Relaxed structures: P63/mmc La(0001) on I4/mcm CuAl2(211)

6 cells of La(0001) on 2 of CuAl2(211), with [11-20] along [01-1]; the film is strained by +2.6% and −1.9% in the plane and −0.4% along its normal. The learned potential PET-MAD placed the film on the substrate, for up to three pairs of terminations. DFT then relaxed up to 6 Å on each side of the interface, with the rest of the substrate held and the rest of the film rigid, and the same atoms of each slab alone.

The strained slab of P63/mmc La(0001) alone (La24), relaxed in r2SCAN+rVV10:
24
Lattice="-1.3279 7.5546 0 -9.7322 0 0 0 0 22.4" pbc="T T F"
La -8.794 1.272 6.838
La -2.506 2.516 6.816
La -6.003 3.789 6.829
La -9.44 5.041 6.82
La -3.191 6.3 6.836
La -6.641 7.553 6.808
La -4.727 1.934 9.647
La -1.267 0.662 9.671
La -8.196 3.185 9.669
La -1.923 4.447 9.656
La -5.397 5.711 9.665
La -8.855 6.971 9.654
La -8.406 1.252 12.775
La -2.139 2.511 12.775
La -5.605 3.77 12.775
La -9.07 5.029 12.775
La -2.803 6.288 12.775
La -6.269 7.547 12.775
La -2.846 0.414 15.535
La -6.311 1.674 15.535
La -9.776 2.933 15.535
La -3.51 4.192 15.535
La -6.975 5.451 15.535
La -10.44 6.71 15.535
